Relaxed structures: R-3m KSmS2(0001) on Pbcn MgTe2O5(010)

6 cells of KSmS2(0001) on 2 of MgTe2O5(010), with [10-10] along [100]; the film is strained by +1.3% and −3.8% in the plane and +0.9% along its normal. The learned potential PET-MAD placed the film on the substrate, for up to three pairs of terminations. DFT then relaxed up to 6 Å on each side of the interface, with the rest of the substrate held and the rest of the film rigid, and the same atoms of each slab alone.

The interface (18 K, 16 Mg, 80 O, 36 S, 18 Sm and 32 Te atoms), relaxed in r2SCAN+rVV10:
200
Lattice="0 7.2171 0 -11.8787 0 0 0 0 57.6" pbc="T T F"
O -11.806 1.145 6.911
O -5.866 1.145 6.911
O -8.987 6.09 6.915
O -3.048 6.09 6.915
O -10.397 3.613 6.962
O -4.457 3.613 6.962
Mg -7.425 0.007 7.266
Mg -1.486 0.007 7.266
Te -11.842 2.694 7.928
Te -5.902 2.694 7.928
Te -8.953 4.534 7.921
Te -3.013 4.534 7.921
O -7.969 1.411 8.535
O -2.03 1.411 8.535
O -6.882 5.818 8.53
O -0.942 5.818 8.53
O -10.826 2.221 9.461
O -4.887 2.221 9.461
O -9.966 4.995 9.461
O -4.027 4.995 9.461
Te -8.934 0.961 10.077
Te -2.995 0.961 10.077
Te -11.852 6.255 10.074
Te -5.912 6.255 10.074
O -7.421 0.005 11.003
O -1.482 0.005 11.003
O -8.643 2.546 11.014
O -2.704 2.546 11.014
O -6.207 4.669 11.01
O -0.268 4.669 11.01
Mg -10.395 3.606 11.068
Mg -4.455 3.606 11.068
Mg -7.424 3.609 12.301
Mg -1.485 3.609 12.301
O -10.394 0 12.354
O -4.455 0 12.354
O -11.584 2.534 12.401
O -5.644 2.534 12.401
O -9.204 4.683 12.401
O -3.265 4.683 12.401
Te -11.844 0.96 13.344
Te -5.905 0.96 13.344
Te -8.944 6.257 13.344
Te -3.004 6.257 13.344
O -7.819 2.232 13.869
O -1.88 2.232 13.869
O -7.029 4.985 13.869
O -1.09 4.985 13.869
O -10.789 1.376 14.831
O -4.85 1.376 14.831
O -9.999 5.841 14.831
O -4.059 5.841 14.831
Te -8.874 2.648 15.356
Te -2.935 2.648 15.356
Te -5.974 4.569 15.356
Te -0.035 4.569 15.356
O -8.614 1.075 16.299
O -2.674 1.075 16.299
O -7.424 3.609 16.346
O -1.485 3.609 16.346
O -6.235 6.142 16.299
O -0.295 6.142 16.299
Mg -10.394 0 16.399
Mg -4.455 0 16.399
Mg -7.424 0 17.595
Mg -1.485 0 17.595
O -10.394 3.609 17.648
O -4.455 3.609 17.648
O -11.584 1.075 17.694
O -5.644 1.075 17.694
O -9.204 6.142 17.694
O -3.265 6.142 17.694
Te -11.844 2.648 18.637
Te -5.905 2.648 18.637
Te -8.944 4.569 18.637
Te -3.004 4.569 18.637
O -7.819 1.376 19.162
O -1.88 1.376 19.162
O -7.029 5.841 19.162
O -1.09 5.841 19.162
O -10.789 2.232 20.124
O -4.85 2.232 20.124
O -9.999 4.985 20.124
O -4.059 4.985 20.124
Te -8.874 0.96 20.649
Te -2.935 0.96 20.649
Te -5.974 6.257 20.649
Te -0.035 6.257 20.649
O -7.424 0 21.639
O -1.485 0 21.639
O -8.614 2.534 21.592
O -2.674 2.534 21.592
O -6.235 4.683 21.592
O -0.295 4.683 21.592
Mg -10.394 3.609 21.692
Mg -4.455 3.609 21.692
Mg -7.418 3.592 22.916
Mg -1.487 3.59 22.933
O -11.625 2.52 22.977
O -5.667 2.519 22.968
O -9.187 4.66 23.007
O -3.256 4.652 23.032
O -10.398 7.201 22.997
O -4.44 7.203 23
Te -0.005 0.945 23.923
Te -5.928 0.95 23.922
Te -8.874 6.251 23.917
Te -2.926 6.251 23.924
O -7.847 2.199 24.526
O -7.002 4.972 24.525
O -1.046 4.957 24.527
O -1.938 2.171 24.601
O -10.891 1.423 25.432
O -4.939 1.43 25.438
O -9.801 5.836 25.482
O -3.84 5.869 25.505
Te -8.923 2.755 25.964
Te -3.014 2.792 26.02
Te -6.046 4.607 26.112
Te -0.094 4.603 26.119
Mg -10.359 0.02 26.761
Mg -4.429 0.037 26.79
O -0.18 6.246 26.944
O -7.502 3.667 27.015
O -1.571 3.706 27.021
O -6.123 6.239 26.956
O -8.884 1.284 27.093
O -3.057 1.396 27.254
K -1.23 2.275 29.388
K -8.909 2.454 29.513
K -5.113 2.466 29.461
S -11.032 3.636 31.249
S -9.04 0.073 31.307
S -5.074 0.09 31.284
S -1.125 0.057 31.346
S -3.11 3.647 31.296
S -7.031 3.67 31.352
Sm -9.05 4.927 32.791
Sm -5.066 4.937 32.812
Sm -1.118 4.913 32.781
Sm -11.024 1.271 32.851
Sm -7.056 1.274 32.877
Sm -3.096 1.275 32.872
S -9.045 2.545 34.374
S -5.077 2.543 34.39
S -1.115 2.545 34.379
S -11.019 6.109 34.368
S -7.063 6.118 34.371
S -3.092 6.115 34.379
K -9.039 0.158 36.509
K -5.079 0.158 36.509
K -1.119 0.158 36.509
K -11.018 3.767 36.509
K -7.059 3.767 36.509
K -3.099 3.767 36.509
S -11.018 1.358 38.648
S -7.058 1.358 38.648
S -3.099 1.358 38.648
S -9.038 4.967 38.648
S -5.079 4.967 38.648
S -1.119 4.967 38.648
Sm -9.039 2.564 40.185
Sm -5.079 2.564 40.185
Sm -1.12 2.564 40.185
Sm -11.019 6.172 40.185
Sm -7.059 6.172 40.185
Sm -3.099 6.172 40.185
S -9.038 0.161 41.723
S -5.079 0.161 41.723
S -1.119 0.161 41.723
S -11.018 3.769 41.723
S -7.059 3.769 41.723
S -3.099 3.769 41.723
K -11.018 1.361 43.861
K -7.059 1.361 43.861
K -3.099 1.361 43.861
K -9.039 4.97 43.861
K -5.079 4.97 43.861
K -1.119 4.97 43.861
S -9.039 2.571 45.987
S -5.08 2.571 45.987
S -1.12 2.571 45.987
S -11.019 6.224 45.988
S -7.059 6.224 45.988
S -3.1 6.224 45.988
Sm -11.022 3.833 47.422
Sm -7.062 3.833 47.422
Sm -3.102 3.833 47.422
Sm -9.04 0.174 47.504
Sm -5.08 0.174 47.504
Sm -1.121 0.174 47.504
S -9.039 5.015 48.909
S -5.08 5.015 48.909
S -1.12 5.015 48.909
S -11.019 1.449 48.951
S -7.059 1.449 48.951
S -3.099 1.449 48.951
K -9.038 2.707 50.776
K -5.078 2.707 50.776
K -1.119 2.707 50.776

The strained slab of R-3m KSmS2(0001) alone (18 K, 36 S and 18 Sm atoms), relaxed in r2SCAN+rVV10:
72
Lattice="0 7.2171 0 -11.8787 0 0 0 0 34.56" pbc="T T F"
K -9.044 2.363 6.593
K -5.084 2.363 6.593
K -1.125 2.363 6.593
S -9.044 0.055 8.424
S -5.084 0.055 8.424
S -1.125 0.055 8.425
S -11.024 3.625 8.379
S -7.064 3.625 8.379
S -3.104 3.625 8.379
Sm -9.044 4.906 9.895
Sm -5.085 4.906 9.895
Sm -1.125 4.906 9.895
Sm -11.024 1.248 9.979
Sm -7.064 1.248 9.978
Sm -3.105 1.248 9.979
S -9.044 2.529 11.476
S -5.085 2.529 11.476
S -1.125 2.529 11.476
S -11.024 6.086 11.467
S -7.064 6.086 11.467
S -3.105 6.086 11.467
K -9.044 0.134 13.601
K -5.085 0.134 13.601
K -1.125 0.134 13.601
K -11.024 3.742 13.601
K -7.065 3.742 13.601
K -3.105 3.742 13.601
S -11.024 1.334 15.739
S -7.064 1.334 15.739
S -3.105 1.334 15.739
S -9.044 4.942 15.739
S -5.084 4.942 15.739
S -1.125 4.942 15.739
Sm -9.045 2.539 17.277
Sm -5.085 2.539 17.277
Sm -1.125 2.539 17.277
Sm -11.024 6.148 17.277
Sm -7.065 6.148 17.277
Sm -3.105 6.148 17.277
S -9.044 0.136 18.814
S -5.085 0.136 18.814
S -1.125 0.136 18.814
S -11.024 3.745 18.814
S -7.064 3.745 18.814
S -3.105 3.745 18.814
K -11.024 1.336 20.953
K -7.065 1.336 20.953
K -3.105 1.336 20.953
K -9.044 4.945 20.953
K -5.085 4.945 20.953
K -1.125 4.945 20.953
S -9.045 2.546 23.078
S -5.086 2.546 23.078
S -1.126 2.546 23.078
S -11.025 6.2 23.08
S -7.065 6.2 23.08
S -3.106 6.2 23.08
Sm -11.027 3.809 24.514
Sm -7.068 3.809 24.514
Sm -3.108 3.809 24.514
Sm -9.045 0.149 24.595
Sm -5.086 0.149 24.595
Sm -1.126 0.149 24.595
S -11.024 1.424 26.043
S -7.065 1.424 26.043
S -3.105 1.424 26.043
S -9.045 4.99 26
S -5.085 4.99 26
S -1.126 4.99 26
K -9.043 2.683 27.867
K -5.084 2.683 27.867
K -1.124 2.683 27.867
